Relaxed structures: Pnma Fe3C(110) on Fddd TiSi2(001)

1 cell of Fe3C(110) on 2 of TiSi2(001), with [001] along [110]; the film is strained by +4.8% and −0.7% in the plane and −2.3% along its normal. The learned potential PET-MAD placed the film on the substrate, for up to three pairs of terminations. DFT then relaxed up to 6 Å on each side of the interface, with the rest of the substrate held and the rest of the film rigid, and the same atoms of each slab alone.

The interface (12 C, 36 Fe, 24 Si and 12 Ti atoms), relaxed in r2SCAN+rVV10:
84
Lattice="4.7565 0 0 -0.0416 8.2623 0 0 0 38.4" pbc="T T F"
Si 2.381 1.488 7.603
Si 4.732 2.642 7.605
Ti 2.353 4.13 7.581
Si -0.018 5.619 7.603
Si 2.333 6.773 7.605
Ti 4.711 8.261 7.581
Ti 2.377 -0.001 9.684
Si 0.021 1.376 9.712
Si 2.334 2.752 9.711
Ti 4.735 4.131 9.684
Si 2.378 5.507 9.712
Si 4.692 6.883 9.711
Si 1.158 0.661 11.817
Ti 3.556 2.065 11.819
Si 1.195 3.47 11.817
Si 3.516 4.792 11.817
Ti 1.157 6.197 11.819
Si 3.552 7.601 11.817
Si 3.517 0.663 13.922
Ti 1.162 2.075 13.932
Si 3.563 3.473 13.939
Si 1.109 4.797 13.942
Ti 3.521 6.196 13.947
Si 1.165 7.609 13.929
Si 2.412 1.443 16.018
Si 4.716 2.766 16.067
Ti 2.345 4.166 16.071
Si -0.024 5.529 16.123
Si 2.264 6.857 16.052
Ti 4.684 8.246 16.054
Ti 2.406 0.06 18.14
Si 0.114 1.367 18.142
Si 2.344 2.795 18.167
Ti -0.008 4.055 18.321
Si 2.229 5.629 18.256
Si 4.655 6.881 18.285
Fe 3.625 1.984 19.886
C 2.451 0.448 20.116
Fe 2.719 4.346 20.222
Fe 1.252 2.195 20.345
Fe 0.588 5.586 20.293
Fe 3.057 6.811 20.251
Fe 0.586 8.109 20.381
C 4.579 3.743 20.647
C 4.276 7.177 21.815
Fe 2.874 0.417 21.913
Fe 3.658 2.733 22.162
Fe 1.255 3.874 22.207
Fe 3.722 5.212 22.256
Fe 1.333 6.51 22.41
Fe 0.533 0.605 22.802
C 1.92 2.129 22.872
C 2.415 5.596 23.798
Fe 3.793 7.091 23.758
Fe 2.982 1.132 24.206
Fe 2.909 3.665 24.247
Fe 0.536 2.497 24.308
Fe 0.603 4.975 24.42
C 0.084 0.564 24.808
Fe 1.391 7.265 24.842
Fe 2.945 5.526 25.744
C 4.262 3.932 25.787
Fe 3.764 7.786 26.131
Fe 3.795 2.017 26.229
Fe 1.423 0.917 26.336
Fe 1.408 3.411 26.434
Fe 0.567 5.671 26.822
C 1.867 7.265 26.778
Fe 3.786 3.932 27.723
C 2.485 2.338 27.766
Fe 2.945 6.192 28.11
Fe 2.971 0.423 28.208
Fe 0.557 7.586 28.315
Fe 0.588 1.817 28.413
Fe 1.407 4.077 28.801
C 0.09 5.671 28.757
C 4.278 0.744 29.745
Fe 2.962 2.338 29.702
Fe 3.78 4.598 30.089
Fe 3.77 7.091 30.187
Fe 1.397 5.992 30.294
Fe 1.424 0.223 30.392
C 1.883 4.077 30.736
Fe 0.583 2.483 30.78

The strained slab of Pnma Fe3C(110) alone (12 C and 36 Fe atoms), relaxed in r2SCAN+rVV10:
48
Lattice="4.7565 0 0 -0.0416 8.2623 0 0 0 24" pbc="T T F"
C 2.201 0.649 6.662
Fe 3.707 1.827 6.715
Fe 2.809 4.371 6.946
Fe 0.398 5.615 7.047
Fe 2.816 6.93 6.976
Fe 0.541 8.122 7.134
C 4.666 3.723 7.452
Fe 1.317 2.208 7.568
Fe 2.876 0.412 8.538
C 4.227 7.164 8.493
Fe 3.652 2.758 8.901
Fe 3.641 5.261 8.947
Fe 1.258 4.06 9.033
Fe 1.28 6.568 9.101
Fe 0.466 0.645 9.492
C 1.843 2.196 9.563
C 2.314 5.556 10.463
Fe 3.718 7.098 10.475
Fe 2.916 1.134 10.869
Fe 0.453 2.512 11.02
Fe 2.812 3.641 10.987
Fe 0.503 5.014 11.163
C 0.007 0.57 11.501
Fe 1.311 7.276 11.549
C 4.183 3.942 12.494
Fe 2.866 5.536 12.451
Fe 3.684 7.797 12.838
Fe 3.716 2.028 12.936
Fe 1.343 0.928 13.043
Fe 1.328 3.421 13.141
Fe 0.487 5.682 13.528
C 1.787 7.276 13.485
Fe 3.706 3.942 14.43
C 2.406 2.348 14.473
Fe 2.865 6.203 14.817
Fe 2.892 0.433 14.915
Fe 0.477 7.596 15.022
Fe 0.509 1.827 15.12
Fe 1.327 4.088 15.508
C 0.011 5.681 15.464
Fe 2.882 2.348 16.409
C 4.199 0.754 16.452
Fe 3.7 4.609 16.796
Fe 3.69 7.102 16.894
Fe 1.318 6.002 17.001
Fe 1.344 0.233 17.099
C 1.803 4.087 17.443
Fe 0.503 2.494 17.487

The interface (12 C, 36 Fe, 24 Si and 12 Ti atoms), relaxed in r2SCAN+rVV10:
84
Lattice="4.7565 0 0 -0.0416 8.2623 0 0 0 38.4" pbc="T T F"
Ti 2.353 4.13 7.63
Ti 4.711 8.261 7.63
Si 2.381 1.488 7.652
Si 4.732 2.642 7.654
Si -0.018 5.619 7.652
Si 2.333 6.773 7.654
Ti 2.377 -0.001 9.733
Ti 4.735 4.131 9.733
Si 0.021 1.376 9.761
Si 2.334 2.752 9.76
Si 2.378 5.507 9.761
Si 4.692 6.883 9.76
Si 1.158 0.661 11.866
Ti 3.556 2.065 11.868
Si 1.195 3.47 11.866
Si 3.516 4.792 11.866
Ti 1.157 6.197 11.868
Si 3.552 7.601 11.866
Si 3.534 0.663 13.993
Ti 1.184 2.065 13.978
Si 3.578 3.471 13.967
Si 1.129 4.797 13.972
Ti 3.53 6.206 14
Si 1.196 7.606 13.99
Si 2.384 1.397 16.13
Si 4.729 2.761 16.071
Ti 2.367 4.166 16.085
Si 0.018 5.537 16.099
Ti -0.035 8.256 16.117
Si 2.318 6.877 16.187
Si 4.651 1.477 18.157
Si 2.37 2.827 18.167
Ti 4.734 4.128 18.245
Si 2.348 5.446 18.307
Si 0.019 6.787 18.262
Ti 2.329 0.067 18.391
Fe 1.186 2.06 19.923
Fe 4.58 0.087 20.124
Fe 3.581 2.547 20.218
Fe 3.767 5.506 20.289
Fe 1.285 6.533 20.341
C 2.944 7.394 20.267
Fe 1.541 4.25 20.619
Fe 2.238 0.539 21.24
C 0.409 2.802 21.397
C 0.285 5.783 21.937
Fe 3.496 6.981 22.178
Fe 4.083 4.05 22.282
Fe 4.44 1.295 22.371
Fe 1.976 2.621 22.569
Fe 1.913 5.196 22.786
Fe 1.061 7.495 22.971
C 2.582 0.773 23.144
C 2.984 4.134 24.057
Fe 4.391 5.62 24.051
Fe 3.592 7.976 24.421
Fe 3.539 2.22 24.484
Fe 1.184 1.069 24.581
Fe 1.186 3.583 24.724
Fe 2.007 5.848 25.109
C 0.691 7.442 25.066
Fe 3.562 4.109 26.011
C 0.122 2.515 26.054
Fe 4.38 6.369 26.398
Fe 4.412 0.6 26.496
Fe 1.997 7.763 26.603
Fe 2.024 1.994 26.701
C 2.483 5.848 27.045
Fe 1.183 4.254 27.088
C 3.102 0.921 28.033
Fe 4.402 2.515 27.99
Fe 3.561 4.775 28.377
Fe 3.546 7.268 28.475
Fe 1.173 6.169 28.582
Fe 1.205 0.4 28.68
C 0.707 4.254 29.024
Fe 2.023 2.66 29.068
Fe 3.578 0.921 29.969
C 0.096 7.589 30.012
Fe 4.396 3.181 30.356
Fe 4.386 5.674 30.454
Fe 2.014 4.575 30.561
Fe 1.999 7.068 30.659
C 2.499 2.66 31.003

The strained slab of Pnma Fe3C(110) alone (12 C and 36 Fe atoms), relaxed in r2SCAN+rVV10:
48
Lattice="4.7565 0 0 -0.0416 8.2623 0 0 0 25.6" pbc="T T F"
Fe 1.293 1.894 7.057
C 2.978 7.029 7.913
Fe 4.468 8.214 7.918
Fe 3.629 2.483 8.073
Fe 3.637 5.095 8.197
Fe 1.284 3.877 8.354
Fe 1.33 6.323 8.406
Fe 2.132 0.379 8.755
C 0.684 2.002 8.883
C 0.274 5.299 9.749
Fe 3.592 6.805 9.816
Fe 4.439 0.872 10.144
Fe 4.475 3.39 10.184
Fe 2.138 2.24 10.296
Fe 2.078 4.761 10.444
C 2.628 0.325 10.811
Fe 1.206 7.038 10.768
C 3.138 3.67 11.719
Fe 4.5 5.232 11.739
Fe 3.668 7.522 12.136
Fe 3.622 1.767 12.239
Fe 1.257 0.642 12.296
Fe 1.301 3.13 12.425
Fe 2.092 5.398 12.822
C 0.776 6.992 12.778
Fe 3.647 3.659 13.723
C 0.207 2.065 13.766
Fe 4.465 5.919 14.11
Fe 4.497 0.15 14.208
Fe 2.083 7.313 14.315
Fe 2.109 1.544 14.413
Fe 1.268 3.804 14.801
C 2.568 5.398 14.757
C 3.187 0.471 15.745
Fe 4.487 2.065 15.702
Fe 3.646 4.325 16.089
Fe 3.631 6.818 16.188
Fe 1.259 5.719 16.294
Fe 1.248 8.212 16.392
C 0.792 3.804 16.737
Fe 2.108 2.21 16.78
Fe 3.663 0.471 17.681
C 0.181 7.139 17.725
Fe 4.482 2.731 18.069
Fe 4.471 5.224 18.167
Fe 2.099 4.125 18.273
Fe 2.084 6.618 18.372
C 2.585 2.21 18.716

The interface (12 C, 36 Fe, 24 Si and 12 Ti atoms), relaxed in r2SCAN+rVV10:
84
Lattice="4.7565 0 0 -0.0416 8.2623 0 0 0 38.4" pbc="T T F"
Si 2.381 1.488 7.275
Si 4.732 2.642 7.277
Ti 2.353 4.13 7.253
Si -0.018 5.619 7.275
Si 2.333 6.773 7.277
Ti 4.711 8.261 7.253
Ti 2.377 -0.001 9.356
Si 0.021 1.376 9.384
Si 2.334 2.752 9.383
Ti 4.735 4.131 9.356
Si 2.378 5.507 9.384
Si 4.692 6.883 9.383
Si 1.158 0.661 11.489
Ti 3.556 2.065 11.491
Si 1.195 3.47 11.489
Si 3.516 4.792 11.489
Ti 1.157 6.197 11.491
Si 3.552 7.601 11.489
Si 3.579 0.678 13.603
Ti 1.235 2.087 13.603
Si 3.635 3.485 13.621
Si 1.193 4.807 13.635
Ti 3.604 6.204 13.61
Si 1.229 7.622 13.582
Ti 0.09 0.077 15.714
Si 2.521 1.518 15.707
Si 2.386 6.917 15.674
Si 0.078 2.803 15.767
Ti 2.453 4.194 15.786
Si 0.082 5.576 15.793
Ti 2.514 0.075 17.731
Si 0.132 1.484 17.905
Si 2.521 5.758 17.867
Si 0.071 7.054 17.902
Ti 0.325 4.131 18.007
Si 2.732 2.744 18.062
C 2.546 0.95 19.553
Fe 3.194 4.547 19.752
Fe 1.043 5.993 19.758
Fe 0.834 0.239 19.901
Fe 3.327 7.216 19.865
Fe 1.598 2.581 20.206
C 0.354 4.264 20.297
Fe 3.113 0.895 21.342
C 4.536 7.759 21.39
Fe 4.047 3.13 21.561
Fe 4.135 5.721 21.713
Fe 1.773 4.546 21.783
Fe 1.618 7.044 21.922
Fe 0.767 1.124 22.286
C 2.197 2.622 22.262
C 2.727 6.006 23.212
Fe 4.08 7.559 23.277
Fe 3.275 1.622 23.664
Fe 3.284 4.106 23.706
Fe 0.883 2.964 23.812
Fe 0.92 5.449 23.934
C 0.375 1.042 24.289
Fe 1.724 7.746 24.29
Fe 3.253 5.985 25.233
C 4.57 4.391 25.276
Fe 4.072 8.245 25.62
Fe 4.103 2.476 25.719
Fe 1.73 1.377 25.825
Fe 1.716 3.87 25.924
Fe 0.874 6.13 26.311
C 2.175 7.724 26.267
Fe 4.093 4.391 27.212
C 2.793 2.797 27.256
Fe 3.252 6.651 27.599
Fe 3.279 0.882 27.698
Fe 0.865 8.045 27.805
Fe 0.896 2.276 27.903
C 0.398 6.13 28.247
Fe 1.714 4.536 28.29
C 4.586 1.203 29.235
Fe 3.269 2.797 29.191
Fe 4.088 5.057 29.579
Fe 4.078 7.551 29.677
Fe 1.705 6.451 29.784
Fe 1.732 0.682 29.882
C 2.191 4.536 30.226
Fe 0.89 2.942 30.269
Fe 4.11 1.203 31.17

The strained slab of Pnma Fe3C(110) alone (12 C and 36 Fe atoms), relaxed in r2SCAN+rVV10:
48
Lattice="4.7565 0 0 -0.0416 8.2623 0 0 0 25.6" pbc="T T F"
C 2.546 0.974 7.108
Fe 3.391 4.892 7.303
Fe 0.857 0.405 7.388
Fe 0.888 6.232 7.398
Fe 3.224 7.421 7.406
Fe 1.783 2.781 7.878
C 0.495 4.397 7.942
Fe 3.287 1.048 8.826
C 4.64 7.73 8.832
Fe 4.199 3.259 9.136
Fe 4.167 5.785 9.298
Fe 1.839 4.627 9.39
Fe 1.728 7.127 9.468
Fe 0.942 1.18 9.787
C 2.375 2.727 9.869
C 2.823 6.096 10.794
Fe 4.194 7.675 10.798
Fe 3.421 1.681 11.194
Fe 0.975 3.041 11.341
Fe 3.354 4.168 11.284
Fe 1.009 5.554 11.494
C 0.511 1.113 11.823
Fe 1.838 7.832 11.848
C 4.676 4.479 12.822
Fe 3.359 6.073 12.778
Fe 4.219 0.071 13.166
Fe 4.209 2.564 13.264
Fe 1.836 1.465 13.371
Fe 1.821 3.958 13.469
C 2.28 7.812 13.813
Fe 0.98 6.219 13.856
C 2.899 2.885 14.801
Fe 4.199 4.479 14.757
Fe 3.358 6.74 15.145
Fe 3.385 0.971 15.243
Fe 0.97 8.133 15.35
Fe 1.002 2.364 15.448
Fe 1.82 4.625 15.835
C 0.504 6.218 15.792
Fe 3.375 2.885 16.737
C 4.691 1.291 16.78
Fe 4.194 5.145 17.124
Fe 4.183 7.639 17.222
Fe 1.811 6.539 17.329
Fe 1.837 0.77 17.427
Fe 0.996 3.03 17.814
C 2.297 4.624 17.771
Fe 4.215 1.291 18.716
